Relaxed point defects in Cu2CdGeSe4 (Pmn21)

Each is one defect in a periodic cell, named by the atoms that it adds and removes. Nearby atoms may have rearranged, and its site needn't be the most stable one. Unless it was free, the lattice is the bulk crystal's, which may come from another functional.

Cu in place of one Cd atom (Cd11Cu25Ge12Se48, charge -1), relaxed in r2SCAN+rVV10:
96
Lattice="8.0634 6.8505 -6.5921 -8.0634 6.8505 -6.5921 0 13.701 6.5921" pbc="T T T"
Se 0 11.69 -10.851
Se -0.008 18.342 -10.798
Cu -2.015 12.619 -9.928
Cu 2.014 12.612 -9.928
Cu 0.004 16.093 -9.926
Se 1.872 19.511 -7.551
Se -4.049 8.859 -7.547
Se 4.049 8.856 -7.545
Se -1.895 12.647 -7.525
Se 1.884 12.645 -7.528
Se -0.005 16.03 -7.501
Se -1.882 19.508 -7.541
Se -0.002 9.162 -7.278
Se 0 22.879 -7.283
Ge -0.004 11.471 -6.658
Ge 0.001 18.267 -6.709
Cu -2.019 8.032 -6.601
Cu 2.013 8.035 -6.602
Cd -4.039 11.333 -6.614
Cd 4.03 11.331 -6.612
Cu -1.941 14.902 -6.642
Cu 1.929 14.901 -6.645
Cu -2.01 21.735 -6.623
Cu 2.002 21.73 -6.608
Ge 0.001 25.183 -6.648
Cu 6.067 8.048 -6.54
Cu -6.068 8.056 -6.535
Se 0.005 4.865 -4.268
Se -0.003 11.679 -4.266
Se 2.134 14.755 -4.256
Se 0.004 18.533 -4.302
Se -2.179 7.913 -4.222
Se 2.186 7.916 -4.221
Se -6.091 8.024 -4.154
Se 6.09 8.023 -4.156
Se -5.933 14.744 -4.248
Se 5.932 14.738 -4.248
Se -2.135 14.755 -4.25
Se -2.141 21.603 -4.227
Se 2.145 21.6 -4.219
Se -4.057 4.559 -3.98
Se 4.057 4.558 -3.977
Se -4.036 11.39 -3.971
Se 4.026 11.389 -3.972
Se -4.033 18.239 -3.994
Se 4.032 18.233 -3.997
Ge -4.112 9.077 -3.364
Ge 4.116 9.077 -3.359
Cd 0.003 9.203 -3.36
Cu -6.093 12.5 -3.366
Cu 6.077 12.503 -3.352
Ge -4.035 15.925 -3.375
Ge 4.036 15.921 -3.379
Cd -0.001 16.084 -3.355
Cu -2.036 5.685 -3.323
Cu 2.046 5.686 -3.312
Cu -2.023 12.529 -3.318
Cu 2.015 12.526 -3.319
Cu -2.01 19.368 -3.322
Cu 2.02 19.359 -3.309
Ge -4.026 22.797 -3.346
Ge 4.033 22.798 -3.345
Cd 0.001 22.926 -3.336
Se -4.058 8.857 -0.971
Se 4.046 8.852 -0.965
Se -4.039 15.718 -0.98
Se 4.031 15.72 -0.985
Se -1.888 5.784 -0.926
Se 1.875 5.782 -0.922
Se -1.901 12.652 -0.928
Se 1.887 12.653 -0.929
Se -6.178 19.526 -0.915
Se -1.893 19.501 -0.931
Se 1.889 19.502 -0.929
Se 6.17 19.521 -0.911
Se 0.002 2.324 -0.708
Se -0.006 9.175 -0.705
Se -0.001 16.026 -0.699
Cu -2.018 8.031 -0.053
Cd -4.066 11.326 -0.063
Cd 4.052 11.326 -0.06
Ge -0.005 11.476 -0.064
Ge -0.001 18.328 -0.06
Ge -0.006 4.603 0.006
Cu 1.996 8.029 -0.046
Cu -2.013 14.892 -0.031
Cu 2.008 14.894 -0.023
Cd -4.041 18.183 -0.035
Cd 4.035 18.181 -0.033
Se -0.005 11.697 2.33
Se -2.142 14.763 2.363
Se 2.144 14.765 2.365
Cd -0.002 9.222 3.249
Cu -2.034 12.523 3.294
Cu 2.024 12.522 3.292
Cd -0.002 16.098 3.256
